Relaxed structures: amorphous Hf49La27Zr24 oxide

A learned potential made each cell by melting and quenching, and DFT then relaxed it at 0 K.

A cell of the glass, with its volume free (Hf17La10O65Zr8), relaxed in r2SCAN+rVV10:
100
Lattice="11.1089 0 0 0 11.1089 0 0 0 11.1089" pbc="T T T"
Hf 0.745 0.035 0.084
La 8.977 8.555 0.061
O 6.51 2.298 0.173
Hf 3.171 8.315 0.257
O 6.195 10.533 0.426
La 4.231 0.888 0.487
Zr 5.967 6.557 0.529
O 1.626 1.865 0.607
O 0.36 4.344 0.829
La 3.076 4.14 0.886
O 7.497 5.324 0.901
Zr 7.775 0.994 1.009
O 2.283 10.159 1.035
O 9.01 2.709 1.354
Zr 0.54 6.618 1.529
O 10.59 0.405 1.634
Zr 11.02 2.531 1.642
O 4.692 8.198 1.669
O 10.532 8.295 1.835
O 4.938 5.385 1.938
O 8.33 10.134 1.908
O 7.106 7.748 2.024
O 4.218 2.497 2.215
O 2.235 7.765 2.16
Hf 6.23 9.652 2.272
O 6.584 1.089 2.612
O 4.466 10.749 2.555
La 6.919 3.888 2.7
O 2.257 5.323 2.713
O 10.779 5.667 3.067
Hf 2.709 9.702 3.106
Hf 3.786 6.56 3.243
Zr 10.047 9.84 3.206
O 0.174 2.623 3.581
O 0.861 9.96 3.788
Hf 4.681 1.38 3.862
O 8.201 5.635 3.943
Hf 7.193 7.346 4.165
O 6.547 9.294 4.201
O 5.578 6.21 4.328
O 3.563 8.32 4.274
O 9.239 8.263 4.338
O 8.311 2.649 4.371
O 3.217 11.1 4.536
O 9.467 0.084 4.683
O 5.662 3.291 4.74
Hf 9.992 6.35 4.667
La 1.455 4.343 4.774
O 3.119 2.507 4.9
Hf 10.049 1.925 5.051
O 3.332 5.667 5.148
O 5.99 0.748 5.316
O 0.747 6.613 5.395
O 10.086 4.623 5.776
Hf 2.265 1.038 5.915
Hf 7.093 2.29 5.906
Zr 5.091 4.942 5.981
O 7.4 7.476 6.217
La 2.416 7.816 6.23
La 7.511 10.019 6.21
O 0.645 2.128 6.263
O 9.125 2.338 6.812
O 6.941 4.095 6.922
O 2.043 10.142 6.998
O 5.104 6.559 7.355
Hf 9.114 4.362 7.505
O 9.977 10.884 7.531
O 3.234 1.392 7.568
O 4.083 4.15 7.582
O 7.213 0.99 7.685
O 5.299 9.655 7.682
O 0.179 7.933 8.004
Hf 6.931 7.146 8.2
Zr 0.341 9.863 8.304
O 2.572 7.031 8.369
O 7.815 9.039 8.386
Hf 3.674 10.645 8.359
O 8.477 5.985 8.504
O 10.827 4.632 8.615
Hf 9.078 1.187 8.693
Hf 3.963 5.696 8.921
La 1.668 2.706 9.009
La 5.898 2.877 9.103
O 8.458 3.123 9.102
Hf 0.723 6.384 9.242
O 5.081 0.622 9.354
O 1.867 11.036 9.443
Zr 6.378 10.074 9.495
O 2.143 4.889 9.639
O 5.924 5.481 9.637
O 10.755 1.52 9.89
O 4.073 9.484 10.028
O 8.17 0.094 10.146
O 3.796 2.886 10.195
O 6.608 8.015 10.237
O 10.763 9.743 10.221
La 9.199 4.534 10.784
O 10.32 6.588 10.801
O 1.501 7.368 10.846
O 3.968 6.499 10.87

A cell of the glass, with its volume free (Hf17La8O64Zr9), relaxed in r2SCAN+rVV10:
98
Lattice="10.8424 0 0 0 10.8424 0 0 0 10.8424" pbc="T T T"
Hf 4.082 4.18 0.386
O 6.069 4.156 0.384
O 3.086 5.958 0.386
O 0.035 10.018 0.352
O 8.492 3.468 0.494
O 3.191 2.412 0.683
O 6.74 10.268 0.663
Hf 8.864 10.36 0.657
O 6.174 7.083 0.801
Hf 1.921 9.495 0.775
O 0.088 2.144 0.87
Hf 10.37 4.17 0.912
O 8.743 5.786 1.237
O 0.355 6.187 1.217
O 4.234 9.137 1.192
O 8.772 8.389 1.472
La 4.638 0.681 1.561
Zr 7.331 4.364 2.166
O 2.154 7.946 2.246
O 3.803 4.583 2.321
Zr 1.438 1.967 2.409
O 0.994 4.02 2.416
O 2.227 10.773 2.401
Zr 2.122 5.883 2.476
O 8.666 0.115 2.638
O 5.973 2.727 2.639
La 6.241 8.702 2.558
Hf 9.877 6.984 2.684
O 8.548 3.024 2.984
O 5.882 0.024 3.354
O 0.107 8.92 3.422
Hf 7.34 1.484 3.705
O 3.15 2.298 3.674
O 8.756 5.556 3.707
O 6.19 5.165 3.83
O 0.51 6.248 3.899
O 0.362 1.616 4.012
Zr 4.546 3.684 4.046
O 8.462 7.965 4.025
O 4.062 8.82 3.976
Hf 2.107 9.313 3.995
Hf 9.311 9.712 4.179
O 3.215 5.754 4.428
La 9.963 3.707 4.83
O 6.122 7.948 4.879
O 5.766 2.002 5.085
Hf 7.403 6.39 5.083
O 7.762 10.766 5.103
Hf 4.184 7.314 5.325
O 8.232 2.274 5.452
O 1.358 4.055 5.455
O 2.144 7.928 5.526
O 2.62 10.566 5.541
Zr 1.309 5.992 5.829
La 5.376 10.462 5.76
La 1.912 1.914 5.918
O 9.866 9.749 6.096
O 4.482 3.741 6.163
O 7.842 4.717 6.257
O 5.565 6.178 6.526
Zr 6.641 3.035 6.634
Hf 8.904 0.698 6.715
O 10.438 1.976 6.792
O 10.476 5.624 6.914
O 8.161 7.274 6.908
O 4.422 8.529 6.958
O 2.578 5.917 7.423
O 7.036 9.572 7.545
O 7.207 1.385 7.769
Zr 4.31 4.908 7.841
Hf 6.143 7.691 7.892
La 2.478 9.564 7.862
Hf 8.783 5.456 7.993
O 0.563 8.271 8.04
Zr 9.503 8.731 8.008
O 4.567 0.388 8.058
O 1.926 1.279 8.247
O 6 3.771 8.416
O 9.704 10.719 8.401
O 8.662 3.56 8.632
O 4.686 6.491 9.03
O 7.21 6.328 9.084
La 10.653 1.895 9.295
O 3.444 3.683 9.266
Zr 6.551 10.625 9.329
Hf 3.559 1.563 9.393
O 9.647 6.802 9.376
La 1.174 6.338 9.466
O 5.458 8.872 9.479
O 8.298 9.045 9.813
Hf 7.219 2.878 9.924
O 0.24 4.236 9.96
O 2.481 8.272 10.056
O 8.256 1.051 10.227
O 5.559 1.536 10.192
O 2.873 0.036 10.457
Hf 8.04 7.182 10.736
Hf 4.391 7.639 10.714

A cell of the glass, with its volume free (Hf17La10O65Zr8), relaxed in r2SCAN+rVV10:
100
Lattice="11.1622 0 0 0 11.1622 0 0 0 11.1622" pbc="T T T"
O 10.002 2.106 0.015
Hf 1.364 10.502 0.124
O 4.326 1.027 0.242
Hf 4.811 10.222 0.364
O 4.942 8.112 0.625
O 6.984 9.831 0.641
Hf 2.634 5.036 0.694
O 1.685 1.306 0.828
O 10.749 10.103 0.961
La 8.837 0.192 1.101
La 5.791 2.634 1.179
Hf 8.619 5.522 1.278
Hf 0.324 2.716 1.398
O 10.326 4.505 1.499
O 1.587 6.493 1.618
O 7.123 6.981 1.687
O 4.191 5.326 2.07
O 1.967 10.098 2.108
O 4.734 10.139 2.402
O 7.717 1.755 2.454
O 1.529 4.056 2.517
O 7.357 4.463 2.566
O 10.914 1.115 2.7
La 3.028 8.084 2.66
Hf 5.85 5.887 2.904
O 9.487 6.49 2.856
Zr 0.055 9.908 2.924
O 4.478 2.365 3.033
Zr 0.199 5.748 2.963
La 6.809 9.264 3.233
O 0.477 7.999 3.337
O 9.198 9.715 3.281
O 5.18 7.55 3.839
La 3.81 0.398 3.956
Zr 8.296 2.955 3.975
O 10.332 3.338 4.132
La 3.249 4.007 4.203
O 5.448 4.916 4.545
Hf 0.053 1.549 4.688
O 6.18 10.9 4.723
O 2.006 2.097 4.801
O 0.627 10.74 4.768
O 2.849 6.377 4.869
La 9.747 7.777 4.94
O 3.156 9.072 5.029
O 11.076 5.8 5.067
O 9.151 1.308 5.173
O 6.766 2.391 5.318
O 7.53 8.12 5.251
O 8.212 4.479 5.521
Hf 4.358 7.499 5.802
Hf 7.41 0.534 5.986
O 0.677 8.112 6.051
Zr 6.302 4.186 6.223
Hf 1.658 9.817 6.291
O 3.088 0.318 6.356
O 1.504 4.258 6.456
Zr 1.497 6.295 6.472
O 4.25 3.464 6.556
La 10.227 4.04 6.662
O 5.881 6.38 6.742
O 0.304 1.807 6.909
O 5.25 8.989 6.939
Zr 2.531 2.399 7.069
O 8.071 10.053 7.129
Hf 7.069 8.122 7.179
O 3.274 6.828 7.494
O 11.128 10.105 7.527
O 6.198 0.627 7.605
O 8.633 6.784 7.691
Zr 4.371 10.76 7.901
O 2.74 9.413 8.007
O 8.819 1.529 8.22
O 6.69 4.127 8.257
Hf 10.697 0.567 8.446
O 0.791 6.869 8.387
O 3.558 1.259 8.669
O 2.479 3.466 8.759
La 4.342 4.98 8.792
O 9.45 4.244 8.853
Hf 7.878 5.54 9.143
La 10.046 8.353 9.068
Hf 7.433 10.878 9.06
O 7.51 8.764 9.221
Hf 2.291 7.893 9.321
O 5.486 10.277 9.573
O 1.098 0.663 9.651
O 6.129 6.447 9.682
O 9.419 10.639 9.709
Hf 8.62 2.696 9.916
O 0.762 8.784 10.229
O 3.008 6.296 10.332
Zr 2.783 2.136 10.376
O 7.309 1.267 10.535
O 8.675 6.74 10.719
O 3.07 9.559 10.727
O 4.079 3.732 10.955
O 7.717 4.225 10.951
Hf 6.725 7.876 11.001
O 1.404 3.659 11.1

A cell of the glass, with its volume free (Hf17La10O65Zr8), relaxed in r2SCAN+rVV10:
100
Lattice="11.1366 0 0 0 11.1366 0 0 0 11.1366" pbc="T T T"
O 2.717 9.024 0.076
La 4.249 7.013 0.31
O 9.802 8.724 0.411
O 0.564 10.616 0.61
O 3.249 0.835 0.668
La 8.79 6.452 0.667
O 8.744 0.381 0.763
Hf 0.901 8.557 0.789
O 6.623 7.266 0.857
Hf 0.951 5.076 1.211
O 5.421 9.907 1.217
La 8.015 2.564 1.345
O 2.223 3.468 1.308
La 0.95 1.573 1.723
O 1.666 6.98 1.718
O 10.555 3.364 1.943
Hf 9.682 10.158 1.923
Zr 4.454 0.344 2.168
O 6.285 1.145 2.263
O 10.453 6.009 2.318
O 8.046 4.921 2.359
Zr 6.28 8.463 2.41
O 0.057 8.85 2.639
O 4.348 7.818 2.721
O 8.045 9.49 2.725
O 4.905 4.696 3.202
O 1.584 5.056 3.24
O 9.952 0.559 3.305
O 3.843 1.839 3.496
Zr 3.155 3.807 3.512
O 3.317 10.483 3.546
Hf 9.798 4.413 3.566
Hf 0.606 7.069 3.673
O 7.965 3.049 3.922
Hf 6.746 4.928 3.904
O 6.791 7.019 3.971
O 1.421 2.074 4.068
La 7.4 0.482 4.172
O 5.765 9.63 4.224
Hf 3.79 8.691 4.463
O 2.119 7.693 4.828
O 10.949 5.566 4.908
Zr 10.966 1.055 5.009
O 8.509 5.296 5.022
O 1.149 10.718 4.954
Zr 2.926 0.754 5.124
O 10.53 8.028 5.08
O 10.177 3.019 5.226
O 3.111 4.093 5.481
Hf 6.774 8.375 5.546
O 8.099 9.912 5.627
O 6.311 3.958 5.873
O 4.747 1.157 6.033
O 4.838 7.663 5.987
Hf 8.355 3.546 6.194
O 3.339 9.935 6.215
O 7.797 1.495 6.293
Zr 9.724 6.717 6.354
La 0.941 4.083 6.465
La 0.944 9.1 6.579
O 10.186 0.29 6.703
O 1.396 1.599 6.718
O 7.738 7.087 6.79
La 4.497 5.331 6.946
O 9.639 4.813 7.205
Hf 5.992 1.966 7.265
O 0.368 6.566 7.436
O 6.398 9.181 7.418
Hf 8.347 10.659 7.492
O 9.816 8.812 7.664
Zr 4.377 9.156 7.934
O 7.733 3.401 8.208
O 2.468 4.814 8.213
O 2.877 7.745 8.226
O 6.707 0.467 8.347
Zr 0.181 1.144 8.387
O 4.913 3.206 8.446
O 10.782 3.045 8.588
O 6.092 5.769 8.662
Hf 7.114 7.541 8.709
O 0.913 10.285 8.868
Hf 1.566 6.498 9.021
O 9.603 0.167 9.119
O 3.939 10.727 9.082
Hf 9.485 4.499 9.208
O 8.766 6.509 9.363
O 8.041 9.314 9.444
O 5.325 8.205 9.541
Hf 10.134 9.353 9.566
Hf 6.344 3.989 9.787
O 1.519 1.533 9.947
O 0.453 7.887 10.03
La 3.086 3.399 10.143
Hf 2.389 10.812 10.304
O 10.831 5.099 10.634
La 6.718 10.965 10.617
O 6.445 2.175 10.731
O 8.151 4.278 10.753
O 2.278 5.638 10.764
O 4.885 4.689 10.94

A cell of the glass, with its volume free (Hf17La10O67Zr9), relaxed in r2SCAN+rVV10:
103
Lattice="11.2012 0 0 0 11.2012 0 0 0 11.2012" pbc="T T T"
Hf 7.837 1.045 0.176
O 5.466 8.171 0.382
Hf 10.523 8.526 0.544
O 3.424 9.569 0.536
O 8.007 3.084 0.573
O 0.542 4.53 0.738
O 3.189 6.485 0.801
La 1.998 0.209 0.889
Hf 5.264 10.238 1.098
O 10.349 6.61 1.29
O 0.45 9.822 1.356
O 9.259 0.574 1.488
O 5.357 3.953 1.518
O 6.343 0.906 1.593
Hf 4.679 2.106 1.711
O 2.728 2.699 1.679
O 7.381 6.125 1.734
La 10.747 2.651 1.887
O 9.133 8.757 2.106
Hf 7.221 4.144 2.281
La 5.075 6.66 2.314
O 3.999 0.157 2.454
O 6.081 9.229 2.538
La 1.257 5.973 2.796
Hf 9.037 6.714 2.882
O 1.147 1 3.043
O 9.116 4.533 3.141
Zr 9.401 10.543 3.159
O 0.796 3.789 3.489
O 7.369 2.569 3.558
O 4.412 2.579 3.729
Hf 2.291 2.497 3.795
O 3.462 5.637 3.923
O 6.246 4.956 3.994
O 10.682 6.877 4.087
O 9.918 1.514 4.177
O 7.782 7.405 4.236
O 4.519 8.089 4.159
O 1.93 7.988 4.274
La 3.07 10.12 4.327
O 7.778 10.524 4.276
Hf 6.468 8.918 4.463
O 10.755 9.93 4.481
Zr 8.868 3.055 4.815
La 6.019 1.122 4.974
Hf 4.652 4.269 4.993
O 2.476 1.19 5.442
O 2.658 3.715 5.506
Hf 3.359 7.076 5.546
Zr 0.235 8.228 5.555
O 5.273 10.234 5.553
La 0.115 0.618 5.905
O 9.573 4.525 6.056
O 1.554 9.991 6.128
O 7.698 2.104 6.198
O 6.177 7.795 6.182
O 9.531 8.141 6.334
O 4.986 2.785 6.356
O 4.509 5.655 6.51
La 8.058 6.421 6.488
O 1.543 6.648 6.505
O 3.631 8.609 6.9
Hf 3.062 2.542 7.116
O 9.333 10.822 7.279
O 9.943 2.152 7.422
Zr 5.673 9.084 7.591
Zr 10.726 4.187 7.709
O 1.102 2.705 7.813
O 0.347 8.627 7.759
O 6.477 11.132 7.793
Hf 8.156 1.132 7.907
O 3.51 0.745 8.044
Zr 2.425 10.029 8.028
O 6.959 4.877 8.059
O 7.637 8.418 8.246
Zr 9.587 9.084 8.156
O 10.281 6.138 8.278
Hf 4.943 5.38 8.511
Zr 1.25 6.906 8.569
O 3.803 3.659 8.703
O 0.829 11.184 8.679
O 5.314 7.424 8.995
O 4.428 9.908 9.137
Hf 5.153 0.614 9.306
Zr 11.055 1.575 9.271
O 0.946 4.9 9.264
O 3.151 6.199 9.312
O 2.215 8.613 9.425
O 6.878 2.046 9.452
O 9.799 3.679 9.478
O 9.189 0.865 9.762
Hf 7.494 4.101 9.871
O 9.331 9.03 10.248
O 5.799 4.996 10.339
O 0.277 7.269 10.398
O 8.557 5.681 10.51
La 7.313 7.612 10.462
Hf 3.757 7.871 10.514
Hf 10.569 5.464 10.575
O 6.516 10.757 10.668
La 2.681 4.242 10.832
O 4.253 1.23 11.026
O 0.648 1.892 11.03

A cell of the glass, with its volume free (Hf18La8O64Zr8), relaxed in r2SCAN+rVV10:
98
Lattice="11.0111 0 0 0 11.0111 0 0 0 11.0111" pbc="T T T"
O 9.382 1.606 0.241
O 5.998 2.9 0.401
O 1.32 0.134 0.466
Hf 0.206 7.328 0.519
Zr 7.477 7.124 0.597
O 1.372 5.567 0.809
Hf 0.31 1.883 0.878
O 2.114 2.89 0.927
O 10.503 9.093 1.026
O 1.937 8.313 1.225
Zr 4.069 2.695 1.276
O 5.857 6.188 1.298
La 3.548 6.567 1.367
La 8.618 10.646 1.357
La 8.166 3.401 1.598
O 7.973 8.461 2.025
O 10.498 3.34 2.163
Hf 0.963 9.952 2.177
O 8.071 5.843 2.346
O 10.63 6.567 2.41
O 10.813 0.652 2.535
O 4.36 4.416 2.581
O 2.927 10.339 2.606
O 7.541 1.431 2.685
Zr 0.683 4.873 2.883
O 4.36 1.624 3.067
Hf 6.116 5.823 3.33
O 4.61 7.316 3.325
Zr 9.055 7.446 3.417
O 10.771 8.967 3.529
O 1.859 3.157 3.645
O 6.718 3.871 3.764
O 2.353 5.902 3.875
Hf 6.18 1.891 4.064
Hf 3.45 0.057 4.301
Hf 3.437 4.101 4.396
La 10.933 2.077 4.549
O 10.659 4.543 4.559
O 7.29 6.983 4.562
O 8.347 9.461 4.814
O 1.386 10.936 4.925
O 5.581 0.159 5.106
Hf 3.645 7.182 5.102
O 4.902 5.566 5.173
O 3.687 9.258 5.205
O 9.809 7.46 5.428
Hf 10.38 9.542 5.353
O 4.637 2.836 5.462
O 7.477 1.981 5.655
O 9.777 0.442 5.829
Hf 7.738 0.01 6.13
O 2.53 4.301 6.24
O 2.067 7.084 6.395
Hf 7.976 7.763 6.351
La 6.466 4.029 6.516
O 3.4 0.657 6.565
La 0.32 5.495 6.553
O 1.118 2.017 6.715
O 6.527 9.427 6.829
O 7.861 5.771 6.921
O 0.58 9.207 6.925
Hf 4.579 9.96 6.978
Hf 1.444 0.054 7.094
Zr 3.165 2.694 7.216
O 4.43 7.853 7.293
O 8.933 9.482 7.3
O 7.554 0.592 8.139
O 9.859 4.319 8.077
O 10.034 7.153 8.062
O 5.073 5.324 8.206
O 2.775 9.785 8.208
Zr 2.35 7.576 8.33
O 5.054 2.689 8.366
O 7.357 7.695 8.352
O 0.112 0.129 8.651
Zr 10.433 9.209 8.745
O 1.671 5.715 8.831
Zr 8.806 5.831 8.808
La 9.61 2.109 8.853
Hf 5.473 7.129 8.927
O 5.225 10.566 8.852
O 2.455 2.752 9.006
Hf 7.276 9.703 9.038
O 7.393 3.128 9.291
Hf 6.006 1.324 9.727
O 0.933 8.225 9.722
Hf 5.643 4.186 9.781
O 3.74 7.548 9.908
O 6.916 5.757 9.972
O 8.954 9.448 10.048
Hf 1.844 4.205 10.186
O 0.103 3.221 10.311
O 6.273 8.383 10.47
La 3.212 10.114 10.63
O 7.033 0.007 10.721
O 3.891 4.443 10.818
O 9.367 6.546 10.769
O 4.29 1.119 10.925
